Relaxed structures: I-4 Ti3Ge(110) on R-3m Bi(01-12)

3 cells of Ti3Ge(110) on 5 of Bi(01-12), with [1-1-3] along [4-3-11]; the film is strained by +0.9% and −3.1% in the plane and +0.7% along its normal. The learned potential PET-MAD placed the film on the substrate, for up to three pairs of terminations. DFT then relaxed up to 6 Å on each side of the interface, with the rest of the substrate held and the rest of the film rigid, and the same atoms of each slab alone.

The interface (40 Bi, 24 Ge and 72 Ti atoms), relaxed in r2SCAN+rVV10:
136
Lattice="-9.0474 4.7916 0 -4.5237 -9.5832 0 0 0 38.4" pbc="T T F"
Bi -9.057 -6.556 6.918
Bi -4.533 -6.556 6.918
Bi -9.057 -1.764 6.918
Bi -4.533 -1.764 6.918
Bi -9.057 3.027 6.918
Bi -11.318 -4.536 6.981
Bi -6.794 -4.536 6.981
Bi -2.271 -4.536 6.981
Bi -6.794 0.256 6.981
Bi -2.271 0.256 6.981
Bi -9.055 -6.973 9.995
Bi -4.531 -6.974 9.995
Bi -11.317 -4.241 10.032
Bi -6.793 -4.241 10.032
Bi -2.27 -4.241 10.032
Bi -9.055 -2.182 9.995
Bi -4.531 -2.182 9.995
Bi -6.793 0.551 10.032
Bi -2.27 0.551 10.032
Bi -9.055 2.61 9.995
Bi -4.446 -6.695 13.246
Bi -6.745 -4.639 13.229
Bi -4.504 -1.757 13.191
Bi -11.256 0.103 13.203
Bi -9.041 -6.614 13.345
Bi -11.318 -4.593 13.327
Bi -8.947 -1.865 13.25
Bi -6.763 0.279 13.319
Bi -2.255 0.253 13.258
Bi -9.073 2.973 13.318
Bi -3.391 -3.217 15.924
Bi -6.098 -4.382 16.339
Bi -8.258 -2.228 16.381
Bi -5.76 -7.483 16.672
Bi -12.092 -4.507 16.707
Bi -6.062 0.248 16.669
Bi -8.944 1.999 16.719
Bi -9.12 -5.672 17.312
Bi -10.908 -0.878 17.386
Bi -2.953 -0.591 17.399
Ti -5.152 -2.632 18.671
Ti -2.335 -3.046 18.837
Ti -6.688 2.135 18.832
Ti -3.675 -7.507 18.915
Ti -6.408 -5.794 18.948
Ti -9.879 -3.117 18.878
Ti -7.99 -0.971 18.91
Ti -3.867 1.719 18.923
Ti -9.398 3.786 18.999
Ge -4.11 -4.854 19.495
Ge -11.577 -4.914 19.625
Ge -5.631 -0.087 19.597
Ge -7.431 -3.4 19.665
Ge -5.984 -8.263 19.766
Ge -9.018 1.325 19.755
Ti -9.054 -5.551 20.281
Ti -10.647 -0.776 20.289
Ti -3.096 -0.786 20.288
Ti -4.458 -6.542 21.372
Ti -5.959 -1.79 21.376
Ti -7.506 2.986 21.404
Ti -3.7 -3.263 21.53
Ti -11.235 -3.239 21.547
Ti -5.201 1.551 21.548
Ti -4.812 -9.359 21.711
Ti -6.354 -4.558 21.688
Ti -7.82 0.211 21.674
Ti -7.22 -7.264 21.783
Ti -8.713 -2.494 21.753
Ti -1.196 -2.477 21.788
Ti -9.261 -5.678 23.003
Ti -10.763 -0.893 23.011
Ti -3.23 -0.896 23.003
Ge -11.777 -4.95 23.428
Ge -4.245 -4.949 23.42
Ge -5.75 -0.164 23.422
Ge -6.234 -8.616 23.948
Ti -3.864 -7.497 23.941
Ge -7.742 -3.824 23.948
Ti -5.372 -2.705 23.941
Ge -9.25 0.968 23.948
Ti -6.88 2.087 23.941
Ti -6.458 -5.997 24.357
Ti -7.966 -1.206 24.357
Ti -9.473 3.586 24.357
Ti -10.125 -3.134 24.487
Ti -2.586 -3.134 24.487
Ti -4.094 1.658 24.487
Ti -8.918 -5.381 25.897
Ti -10.426 -0.589 25.897
Ti -2.887 -0.589 25.897
Ti -11.732 -5.158 26.013
Ti -4.192 -5.158 26.013
Ti -5.7 -0.366 26.013
Ti -5.413 -8.111 26.415
Ti -6.921 -3.32 26.415
Ge -11.948 -2.602 26.438
Ge -4.408 -2.602 26.438
Ti -8.429 1.472 26.415
Ge -5.916 2.19 26.438
Ge -6.56 -5.807 26.975
Ge -8.068 -1.015 26.975
Ge -0.528 -1.015 26.975
Ti -9.649 -3.21 27.437
Ti -2.11 -3.21 27.437
Ti -3.618 1.582 27.437
Ti -12.585 -4.086 28.542
Ti -5.045 -4.086 28.542
Ti -6.553 0.705 28.542
Ti -10.45 -5.805 28.674
Ti -2.91 -5.805 28.674
Ti -4.418 -1.014 28.674
Ti -7.893 -4.885 29.032
Ti -9.401 -0.094 29.032
Ti -1.862 -0.094 29.032
Ti -5.67 -6.978 29.067
Ti -7.178 -2.186 29.067
Ti -8.686 2.606 29.067
Ti -9.937 -3.353 30.155
Ti -2.397 -3.353 30.155
Ti -3.905 1.438 30.155
Ge -12.512 -2.661 30.762
Ge -4.972 -2.66 30.762
Ge -6.48 2.131 30.762
Ti -12.122 -5.186 30.964
Ti -4.582 -5.186 30.964
Ti -6.09 -0.394 30.964
Ti -5.77 -8.38 31.442
Ge -6.941 -6.151 31.369
Ti -7.278 -3.589 31.442
Ge -8.448 -1.359 31.369
Ge -0.909 -1.359 31.369
Ti -8.786 1.203 31.442
Ti -9.378 -5.643 31.517
Ti -10.886 -0.851 31.517
Ti -3.346 -0.851 31.517

The strained slab of I-4 Ti3Ge(110) alone (24 Ge and 72 Ti atoms), relaxed in r2SCAN+rVV10:
96
Lattice="-9.0474 4.7916 0 -4.5237 -9.5832 0 0 0 25.92" pbc="T T F"
Ti -9.627 -3.076 6.694
Ti -2.087 -3.076 6.694
Ti -3.595 1.716 6.694
Ge -11.199 -5.039 6.812
Ge -3.659 -5.039 6.812
Ti -12.406 -2.78 6.778
Ti -4.867 -2.78 6.778
Ge -5.167 -0.248 6.812
Ti -6.375 2.011 6.778
Ti -6.124 -5.818 7.116
Ti -7.632 -1.026 7.116
Ti -9.14 3.765 7.116
Ge -5.729 -8.309 7.335
Ge -7.237 -3.517 7.335
Ge -8.745 1.274 7.335
Ti -8.889 -5.668 8.031
Ti -10.397 -0.876 8.031
Ti -2.857 -0.876 8.031
Ti -4.283 -6.489 9.084
Ti -11.167 -3.399 9.147
Ti -3.628 -3.399 9.147
Ti -5.791 -1.697 9.084
Ti -5.135 1.393 9.147
Ti -7.299 3.095 9.084
Ti -7.11 -7.312 9.47
Ti -8.617 -2.521 9.47
Ti -10.125 2.271 9.47
Ti -6.409 -4.603 9.569
Ti -7.917 0.189 9.569
Ti -0.378 0.189 9.569
Ti -9.22 -5.734 10.71
Ti -10.728 -0.942 10.71
Ti -3.188 -0.942 10.71
Ge -11.761 -4.953 11.171
Ge -4.222 -4.953 11.171
Ge -5.73 -0.162 11.171
Ge -6.246 -8.633 11.715
Ti -3.876 -7.514 11.709
Ge -7.754 -3.841 11.715
Ti -5.384 -2.722 11.709
Ge -9.261 0.95 11.715
Ti -6.892 2.069 11.709
Ti -6.47 -6.015 12.125
Ti -7.978 -1.223 12.125
Ti -9.485 3.568 12.125
Ti -10.137 -3.151 12.254
Ti -2.598 -3.151 12.254
Ti -4.106 1.641 12.254
Ti -8.93 -5.398 13.664
Ti -10.438 -0.607 13.664
Ti -2.899 -0.607 13.664
Ti -11.743 -5.175 13.78
Ti -4.204 -5.175 13.78
Ti -5.712 -0.384 13.78
Ti -5.425 -8.129 14.182
Ti -6.933 -3.337 14.182
Ge -11.96 -2.619 14.205
Ge -4.42 -2.619 14.205
Ti -8.441 1.454 14.182
Ge -5.928 2.173 14.205
Ge -6.572 -5.824 14.742
Ge -8.08 -1.033 14.742
Ge -0.54 -1.033 14.742
Ti -9.661 -3.227 15.204
Ti -2.122 -3.227 15.204
Ti -3.63 1.565 15.204
Ti -12.597 -4.104 16.309
Ti -5.057 -4.104 16.309
Ti -6.565 0.688 16.309
Ti -10.462 -5.823 16.441
Ti -2.922 -5.823 16.441
Ti -4.43 -1.031 16.441
Ti -5.682 -6.995 16.834
Ti -7.905 -4.903 16.799
Ti -7.19 -2.203 16.834
Ti -9.413 -0.111 16.799
Ti -1.873 -0.111 16.799
Ti -8.698 2.588 16.834
Ti -9.949 -3.371 17.922
Ti -2.409 -3.371 17.922
Ti -3.917 1.421 17.922
Ge -12.524 -2.678 18.529
Ge -4.984 -2.678 18.529
Ge -6.492 2.114 18.529
Ti -12.134 -5.203 18.732
Ti -4.594 -5.203 18.732
Ti -6.102 -0.411 18.732
Ge -6.952 -6.168 19.136
Ge -8.46 -1.377 19.136
Ge -0.921 -1.377 19.136
Ti -5.782 -8.398 19.209
Ti -7.29 -3.606 19.209
Ti -8.797 1.186 19.209
Ti -9.39 -5.66 19.284
Ti -10.898 -0.868 19.284
Ti -3.358 -0.868 19.284
